Relaxed structures: MgMn2Cl6

In MgMn2Cl6, every Mn atom was replaced by Cr, Ni, Cu or Zn. Each began in the structure of MgMn2Cl6, and the atoms and the lattice relaxed within its symmetry.

MgMn2Cl6 (C2/m), spin-polarized, not the ground state, relaxed in rVV10:
{"group": "C2/m", "cell": {"a": 15.709, "b": 3.688, "c": 7.18, "beta": 100.95}, "sites": [["Cl", "4i", 0.001, 0.5, 0.2414], ["Cl", "4i", 0.1634, 0, 0.0859], ["Cl", "4i", 0.1684, 0, 0.579], ["Mg", "2a", 0, 0, 0], ["Mn", "4i", 0.166, 0.5, 0.3324]]}

MgCr2Cl6 (C2/m), spin-polarized, unstable to distortion according to a learned potential, relaxed in rVV10:
{"group": "C2/m", "cell": {"a": 15.074, "b": 3.775, "c": 7.227, "beta": 102.17}, "sites": [["Cl", "4i", 0.0047, 0.5, 0.2434], ["Cl", "4i", 0.166, 0, 0.0871], ["Cl", "4i", 0.1692, 0, 0.5801], ["Cr", "4i", 0.1686, 0.5, 0.33], ["Mg", "2a", 0, 0, 0]]}

MgNi2Cl6 (C2/m), spin-polarized, relaxed in rVV10:
{"group": "C2/m", "cell": {"a": 15.299, "b": 3.553, "c": 7.067, "beta": 102.72}, "sites": [["Cl", "4i", 0.0044, 0.5, 0.2498], ["Cl", "4i", 0.168, 0, 0.0997], ["Cl", "4i", 0.1708, 0, 0.5712], ["Mg", "2a", 0, 0, 0], ["Ni", "4i", 0.1677, 0.5, 0.3353]]}

MgCu2Cl6 (C2/m), spin-polarized, unstable to distortion according to a learned potential, relaxed in rVV10:
{"group": "C2/m", "cell": {"a": 14.849, "b": 3.693, "c": 7.176, "beta": 102.96}, "sites": [["Cl", "4i", 0.0071, 0.5, 0.2483], ["Cl", "4i", 0.1684, 0, 0.0882], ["Cl", "4i", 0.1718, 0, 0.5797], ["Cu", "4i", 0.1693, 0.5, 0.3265], ["Mg", "2a", 0, 0, 0]]}

MgZn2Cl6 (C2/m), relaxed in r2SCAN+rVV10:
{"group": "C2/m", "cell": {"a": 15.525, "b": 3.564, "c": 7.131, "beta": 103.31}, "sites": [["Cl", "4i", 0.0046, 0.5, 0.245], ["Cl", "4i", 0.1651, 0, 0.0951], ["Cl", "4i", 0.1704, 0, 0.5737], ["Mg", "2a", 0, 0, 0], ["Zn", "4i", 0.1675, 0.5, 0.3343]]}

MgZn2Cl6 (C2/m), relaxed in rVV10:
{"group": "C2/m", "cell": {"a": 15.59, "b": 3.621, "c": 7.136, "beta": 102.12}, "sites": [["Cl", "4i", 0.003, 0.5, 0.2455], ["Cl", "4i", 0.1653, 0, 0.0911], ["Cl", "4i", 0.1693, 0, 0.5768], ["Mg", "2a", 0, 0, 0], ["Zn", "4i", 0.1672, 0.5, 0.3339]]}

MgZn2Cl6 (C2/m), held on the lattice of MgMn2Cl6, relaxed in r2SCAN+rVV10:
{"group": "C2/m", "cell": {"a": 15.713, "b": 3.653, "c": 7.197, "beta": 101.95}, "sites": [["Cl", "4i", 0.0065, 0.5, 0.2425], ["Cl", "4i", 0.1643, 0, 0.0986], ["Cl", "4i", 0.1717, 0, 0.5709], ["Mg", "2a", 0, 0, 0], ["Zn", "4i", 0.168, 0.5, 0.3342]]}

MgZn2Cl6 (C2/m), held on the lattice of MgMn2Cl6, relaxed in rVV10:
{"group": "C2/m", "cell": {"a": 15.709, "b": 3.688, "c": 7.181, "beta": 100.95}, "sites": [["Cl", "4i", 0.0041, 0.5, 0.2436], ["Cl", "4i", 0.1647, 0, 0.0935], ["Cl", "4i", 0.1701, 0, 0.5747], ["Mg", "2a", 0, 0, 0], ["Zn", "4i", 0.1675, 0.5, 0.3339]]}
